Relaxed structures: HgGeF6

In HgGeF6, one Hg atom in 4 was replaced by Zn, Ag or In. All runs used one cell of 32 atoms, in which the atoms and the lattice relaxed.

HgGeF6 (R-3), relaxed in vdW-DF3-opt1 (Quantum ESPRESSO):
{"group": "R-3", "cell": {"a": 5.04, "c": 14.107}, "sites": [["F", "18f", 0.0269, 0.3902, 0.093], ["Ge", "3b", 0, 0, 0.5], ["Hg", "3a", 0, 0, 0]]}

HgGeF6 (R-3), relaxed in r2SCAN+D3(BJ)-ATM (our DFT code):
{"group": "R-3", "cell": {"a": 5.066, "c": 14.207}, "sites": [["F", "18f", 0.0223, 0.3008, 0.4267], ["Ge", "3b", 0, 0, 0.5], ["Hg", "3a", 0, 0, 0]]}

HgGeF6 (R-3), relaxed in HISS (our DFT code):
{"group": "R-3", "cell": {"a": 5.36, "c": 14.159}, "sites": [["F", "18f", 0.0264, 0.7413, 0.573], ["Ge", "3b", 0, 0, 0.5], ["Hg", "3a", 0, 0, 0]]}

Zn substituting for Hg in HgGeF6 (R-3), 1 in 4, relaxed in r2SCAN (our DFT code):
{"group": "R-3", "cell": {"a": 10.126, "c": 14.068}, "sites": [["F", "18f", 0.0044, 0.3444, 0.4425], ["F", "18f", 0.0133, 0.1508, 0.5746], ["F", "18f", 0.0356, 0.847, 0.7539], ["F", "18f", 0.04, 0.1847, 0.9166], ["Ge", "3b", 0, 0, 0.5], ["Ge", "9d", 0, 0.5, 0.5], ["Hg", "9e", 0, 0.5, 0], ["Zn", "3a", 0, 0, 0]]}

Zn substituting for Hg in HgGeF6 (R-3), 1 in 4, relaxed in PBEsol (our DFT code):
{"group": "R-3", "cell": {"a": 10.293, "c": 14.014}, "sites": [["F", "18f", 0.0054, 0.3243, 0.7759], ["F", "18f", 0.0083, 0.1475, 0.5751], ["F", "18f", 0.0351, 0.8423, 0.7523], ["F", "18f", 0.0439, 0.1834, 0.9166], ["Ge", "3b", 0, 0, 0.5], ["Ge", "9d", 0, 0.5, 0.5], ["Hg", "9e", 0, 0.5, 0], ["Zn", "3a", 0, 0, 0]]}

Zn substituting for Hg in HgGeF6 (R-3), 1 in 4, relaxed in vdW-DF3-opt1 (Quantum ESPRESSO):
{"group": "R-3", "cell": {"a": 9.973, "c": 13.986}, "sites": [["F", "18f", 0.004, 0.6612, 0.5592], ["F", "18f", 0.0195, 0.1558, 0.5749], ["F", "18f", 0.0322, 0.1854, 0.9168], ["F", "18f", 0.036, 0.8532, 0.7544], ["Ge", "3b", 0, 0, 0.5], ["Ge", "9d", 0, 0.5, 0.5], ["Hg", "9e", 0, 0.5, 0], ["Zn", "3a", 0, 0, 0]]}

Zn substituting for Hg in HgGeF6 (R-3), 1 in 4, relaxed in r2SCAN+D3(BJ)-ATM (our DFT code):
{"group": "R-3", "cell": {"a": 10.044, "c": 14.054}, "sites": [["F", "18f", 0.0013, 0.3421, 0.4419], ["F", "18f", 0.0158, 0.1528, 0.5747], ["F", "18f", 0.0356, 0.8495, 0.7543], ["F", "18f", 0.037, 0.185, 0.9167], ["Ge", "3b", 0, 0, 0.5], ["Ge", "9d", 0, 0.5, 0.5], ["Hg", "9e", 0, 0.5, 0], ["Zn", "3a", 0, 0, 0]]}

Zn substituting for Hg in HgGeF6 (R-3), 1 in 4, relaxed in HSE06 (our DFT code):
{"group": "R-3", "cell": {"a": 10.602, "c": 13.983}, "sites": [["F", "18f", 0.0034, 0.31, 0.779], ["F", "18f", 0.0037, 0.8636, 0.4255], ["F", "18f", 0.0371, 0.8301, 0.7497], ["F", "18f", 0.059, 0.1828, 0.9151], ["Ge", "3b", 0, 0, 0.5], ["Ge", "9d", 0, 0.5, 0.5], ["Hg", "9e", 0, 0.5, 0], ["Zn", "3a", 0, 0, 0]]}

Zn substituting for Hg in HgGeF6 (R-3), 1 in 4, relaxed in HISS (our DFT code):
{"group": "R-3", "cell": {"a": 10.612, "c": 13.913}, "sites": [["F", "18f", 0.0026, 0.3062, 0.7799], ["F", "18f", 0.0068, 0.8661, 0.4255], ["F", "18f", 0.0377, 0.8271, 0.7489], ["F", "18f", 0.063, 0.1823, 0.9148], ["Ge", "3b", 0, 0, 0.5], ["Ge", "9d", 0, 0.5, 0.5], ["Hg", "9e", 0, 0.5, 0], ["Zn", "3a", 0, 0, 0]]}

Ag substituting for Hg in HgGeF6 (R-3), 1 in 4, spin-polarized, relaxed in r2SCAN (our DFT code):
{"group": "R-3", "cell": {"a": 10.181, "c": 14.18}, "sites": [["Ag", "3a", 0, 0, 0], ["F", "18f", 0.0048, 0.6514, 0.5682], ["F", "18f", 0.0103, 0.1493, 0.5736], ["F", "18f", 0.0244, 0.1919, 0.9104], ["F", "18f", 0.0296, 0.8442, 0.7586], ["Ge", "3b", 0, 0, 0.5], ["Ge", "9d", 0, 0.5, 0.5], ["Hg", "9e", 0, 0.5, 0]]}

Ag substituting for Hg in HgGeF6 (R-3), 1 in 4, spin-polarized, relaxed in PBEsol (our DFT code):
{"group": "R-3", "cell": {"a": 10.348, "c": 14.129}, "sites": [["Ag", "3a", 0, 0, 0], ["F", "18f", 0.0003, 0.6482, 0.5685], ["F", "18f", 0.0055, 0.146, 0.5741], ["F", "18f", 0.0278, 0.1904, 0.9107], ["F", "18f", 0.0285, 0.8395, 0.7575], ["Ge", "3b", 0, 0, 0.5], ["Ge", "9d", 0, 0.5, 0.5], ["Hg", "9e", 0, 0.5, 0]]}

Ag substituting for Hg in HgGeF6 (R-3), 1 in 4, spin-polarized, relaxed in r2SCAN+D3(BJ)-ATM (our DFT code):
{"group": "R-3", "cell": {"a": 10.1, "c": 14.158}, "sites": [["Ag", "3a", 0, 0, 0], ["F", "18f", 0.0076, 0.6537, 0.5683], ["F", "18f", 0.0129, 0.1515, 0.5737], ["F", "18f", 0.022, 0.1922, 0.9105], ["F", "18f", 0.03, 0.8468, 0.7585], ["Ge", "3b", 0, 0, 0.5], ["Ge", "9d", 0, 0.5, 0.5], ["Hg", "9e", 0, 0.5, 0]]}

In substituting for Hg in HgGeF6 (R-3), 1 in 4, spin-polarized, relaxed in r2SCAN (our DFT code) (doubtful):
{"group": "R-3", "cell": {"a": 10.251, "c": 14.282}, "sites": [["F", "18f", 0.0057, 0.6561, 0.5579], ["F", "18f", 0.0087, 0.1478, 0.5737], ["F", "18f", 0.0308, 0.1825, 0.9158], ["F", "18f", 0.0421, 0.8513, 0.7547], ["Ge", "3b", 0, 0, 0.5], ["Ge", "9d", 0, 0.5, 0.5], ["Hg", "9e", 0, 0.5, 0], ["In", "3a", 0, 0, 0]]}

In substituting for Hg in HgGeF6 (R-3), 1 in 4, spin-polarized, relaxed in PBEsol (our DFT code):
{"group": "R-3", "cell": {"a": 10.456, "c": 14.233}, "sites": [["F", "18f", 0.0012, 0.1429, 0.5742], ["F", "18f", 0.0017, 0.3496, 0.4408], ["F", "18f", 0.0347, 0.1811, 0.9156], ["F", "18f", 0.0391, 0.8434, 0.7537], ["Ge", "3b", 0, 0, 0.5], ["Ge", "9d", 0, 0.5, 0.5], ["Hg", "9e", 0, 0.5, 0], ["In", "3a", 0, 0, 0]]}

In substituting for Hg in HgGeF6 (R-3), 1 in 4, spin-polarized, relaxed in r2SCAN+D3(BJ)-ATM (our DFT code):
{"group": "R-3", "cell": {"a": 10.149, "c": 14.266}, "sites": [["F", "18f", 0.0079, 0.6838, 0.892], ["F", "18f", 0.0124, 0.1508, 0.5738], ["F", "18f", 0.0274, 0.183, 0.9159], ["F", "18f", 0.0421, 0.8542, 0.755], ["Ge", "3b", 0, 0, 0.5], ["Ge", "9d", 0, 0.5, 0.5], ["Hg", "9e", 0, 0.5, 0], ["In", "3a", 0, 0, 0]]}
